Relaxed crystal structures

Ca4In2O (I41/amd), relaxed in r2SCAN:
{"group": "I4_1/amd", "origin": 2, "cell": {"a": 4.921, "c": 27.595}, "sites": [["Ca", "8e", 0, 0.25, 0.1254], ["Ca", "8e", 0, 0.25, 0.7902], ["In", "8e", 0, 0.25, 0.2881], ["O", "4a", 0, 0.75, 0.125]]}

Hf2Ir5InB2 (P4/mbm), relaxed in r2SCAN:
{"group": "P4/mbm", "cell": {"a": 9.278, "c": 3.309}, "sites": [["Hf", "4g", 0.3235, 0.8235, 0], ["In", "2a", 0, 0, 0], ["Ir", "8j", 0.2222, 0.0721, 0.5], ["Ir", "2c", 0, 0.5, 0.5], ["B", "4g", 0.1214, 0.6214, 0]]}

Sc2Ir5InB2 (P4/mbm), relaxed in r2SCAN:
{"group": "P4/mbm", "cell": {"a": 9.522, "c": 3.098}, "sites": [["Sc", "4g", 0.3234, 0.8234, 0], ["In", "2a", 0, 0, 0], ["Ir", "8j", 0.2244, 0.0709, 0.5], ["Ir", "2c", 0, 0.5, 0.5], ["B", "4g", 0.1222, 0.6222, 0]]}

Hf2Ir5Be2In (P4/mbm), relaxed in r2SCAN:
{"group": "P4/mbm", "cell": {"a": 9.414, "c": 3.281}, "sites": [["Hf", "4g", 0.3235, 0.8235, 0], ["In", "2a", 0, 0, 0], ["Ir", "8j", 0.2175, 0.0716, 0.5], ["Ir", "2c", 0, 0.5, 0.5], ["Be", "4g", 0.1203, 0.6203, 0]]}

HfIr6InB (F-43m), relaxed in r2SCAN:
{"group": "F-43m", "cell": {"a": 8.056}, "sites": [["Hf", "4c", 0.25, 0.25, 0.25], ["In", "4d", 0.75, 0.75, 0.75], ["Ir", "24f", 0.2579, 0, 0], ["B", "4a", 0, 0, 0]]}

HfIr6InB (F-43m), relaxed in PBEsol:
{"group": "F-43m", "cell": {"a": 8.024}, "sites": [["Hf", "4c", 0.25, 0.25, 0.25], ["In", "4d", 0.75, 0.75, 0.75], ["Ir", "24f", 0.2583, 0, 0], ["B", "4a", 0, 0, 0]]}

TaIr6InB (F-43m), relaxed in r2SCAN:
{"group": "F-43m", "cell": {"a": 8.014}, "sites": [["Ta", "4c", 0.25, 0.25, 0.25], ["In", "4d", 0.75, 0.75, 0.75], ["Ir", "24f", 0.2579, 0, 0], ["B", "4a", 0, 0, 0]]}

Lu2Ir5InB2 (P4/mbm), relaxed in PBEsol:
{"group": "P4/mbm", "cell": {"a": 9.551, "c": 3.158}, "sites": [["Lu", "4g", 0.323, 0.823, 0], ["In", "2a", 0, 0, 0], ["Ir", "8j", 0.2253, 0.0697, 0.5], ["Ir", "2c", 0, 0.5, 0.5], ["B", "4g", 0.121, 0.621, 0]]}

Lu2Ir5InB2 (P4/mbm), relaxed in r2SCAN:
{"group": "P4/mbm", "cell": {"a": 9.613, "c": 3.164}, "sites": [["Lu", "4g", 0.323, 0.823, 0], ["In", "2a", 0, 0, 0], ["Ir", "8j", 0.2258, 0.0699, 0.5], ["Ir", "2c", 0, 0.5, 0.5], ["B", "4g", 0.121, 0.621, 0]]}

HfIr6InB (P4/nmm), relaxed in r2SCAN:
{"group": "P4/nmm", "origin": 2, "cell": {"a": 5.697, "c": 8.062}, "sites": [["Hf", "2a", 0.75, 0.25, 0], ["In", "2b", 0.75, 0.25, 0.5], ["B", "2c", 0.25, 0.25, 0.2534], ["Ir", "2c", 0.25, 0.25, 0.9944], ["Ir", "2c", 0.25, 0.25, 0.5106], ["Ir", "8j", 0.508, 0.508, 0.2447]]}

HfIr6InB (P4/mmm), relaxed in r2SCAN:
{"group": "P4/mmm", "cell": {"a": 5.697, "c": 16.127}, "sites": [["Hf", "4i", 0, 0.5, 0.1261], ["In", "4i", 0, 0.5, 0.3759], ["B", "1a", 0, 0, 0], ["B", "1b", 0, 0, 0.5], ["B", "2h", 0.5, 0.5, 0.2507], ["Ir", "4j", 0.258, 0.258, 0], ["Ir", "4k", 0.2582, 0.2582, 0.5], ["Ir", "8r", 0.2421, 0.2421, 0.2469], ["Ir", "2g", 0, 0, 0.1278], ["Ir", "2g", 0, 0, 0.37], ["Ir", "2h", 0.5, 0.5, 0.1208], ["Ir", "2h", 0.5, 0.5, 0.3789]]}

Lu2Ir5InB2 (Cmmm), relaxed in r2SCAN:
{"group": "Cmmm", "cell": {"a": 8.634, "b": 11.342, "c": 3.021}, "sites": [["Lu", "4i", 0, 0.2165, 0], ["In", "2b", 0.5, 0, 0], ["Ir", "2d", 0, 0, 0.5], ["Ir", "8q", 0.2734, 0.1262, 0.5], ["B", "4g", 0.1966, 0, 0]]}

Lu2Ir5InB2 (Cmmm), relaxed in r2SCAN:
{"group": "Cmmm", "cell": {"a": 13.888, "b": 13.724, "c": 3.118}, "sites": [["Lu", "4e", 0.25, 0.25, 0], ["Lu", "4i", 0, 0.3214, 0], ["In", "4g", 0.1799, 0, 0], ["Ir", "2d", 0, 0, 0.5], ["Ir", "2c", 0.5, 0, 0.5], ["Ir", "8q", 0.1005, 0.1704, 0.5], ["Ir", "8q", 0.3305, 0.1005, 0.5], ["B", "4i", 0, 0.121, 0], ["B", "4g", 0.3829, 0, 0]]}
